Relaxed structures from a DFT study of the aqueous oxidation of the Si-H bond of Si(BH3⁻)(SiH3)(OH)-H (a cluster model of silicon with boron) by HO2⁻; 3 further explicit waters, multistep oxidation

They can include metastable forms and fragments. Learned potentials proposed many of the starting structures.

The reactants' complex (1 B, 15 H, 6 O and 2 Si atoms, charge -2, singlet), relaxed in B3LYP-D4 in a continuum of water:
24
pbc="F F F"
B 0.417 2.531 0.126
Si 0.138 1.143 -1.292
O 0.838 -0.371 -1
Si -2.159 0.739 -1.72
H 0.676 1.514 -2.647
O 0.862 -1 1.531
O -0.35 -0.337 2.021
O -0.43 -2.752 -1.605
O -0.06 -3.423 1.101
O 2.74 0.838 1.978
H 1.627 2.734 0.296
H -0.124 3.573 -0.263
H -0.109 2.191 1.195
H 0.876 -0.627 -0.017
H -2.857 0.19 -0.517
H -2.441 -0.225 -2.827
H -2.89 1.994 -2.077
H -0.241 0.587 1.708
H -0.377 -3.102 -0.687
H 0.011 -1.874 -1.52
H 0.296 -2.499 1.306
H -0.881 -3.496 1.609
H 2.07 0.105 1.851
H 2.368 1.567 1.449

The products' complex (1 B, 15 H, 6 O and 2 Si atoms, charge -2, singlet), relaxed in B3LYP-D4 in a continuum of water:
24
pbc="F F F"
B 2.35 -1.456 0.489
Si 0.9 -0.25 -0.171
O 1.579 1.114 -0.936
Si -0.45 -1.234 -1.896
H -1.244 1.295 0.493
O -0.194 0.263 0.945
O -1.912 2.008 0.172
O -0.445 2.813 -1.959
O 0.835 0.626 3.331
O -1.963 -1.497 1.798
H 2.994 -0.874 1.38
H 1.834 -2.48 0.963
H 3.114 -1.768 -0.438
H 0.927 1.734 -1.331
H -1.459 -0.31 -2.513
H 0.319 -1.782 -3.061
H -1.263 -2.397 -1.406
H -2.191 -2.043 1.032
H -1.067 2.548 -1.23
H -0.8 2.389 -2.755
H 1.673 0.141 3.308
H 0.447 0.49 2.406
H -2.71 1.517 -0.072
H -1.275 -0.847 1.451

An intermediate (1 B, 15 H, 6 O and 2 Si atoms, charge -2, singlet), relaxed in B3LYP-D4 in a continuum of water:
24
pbc="F F F"
B -2.227 0.577 0.462
Si -0.308 0.516 -0.18
O -0.405 1.723 -1.546
Si 0.42 -1.226 -1.605
H 0.846 1.278 0.401
O 0.317 -0.671 1.479
O -0.568 -1.801 1.725
O 1.727 2.177 -3.088
O -0.224 0.892 3.552
O 2.731 -1.728 1.266
H -2.614 -0.41 1.111
H -2.956 0.684 -0.535
H -2.359 1.584 1.176
H -1.227 1.632 -2.049
H -0.503 -1.383 -2.776
H 0.551 -2.599 -1.029
H 1.753 -0.941 -2.23
H -1.437 -1.401 1.487
H 2.157 1.315 -3.189
H 0.923 1.991 -2.523
H -1.038 1.34 3.28
H 0.003 0.308 2.767
H 2.633 -2.514 0.709
H 1.806 -1.345 1.334
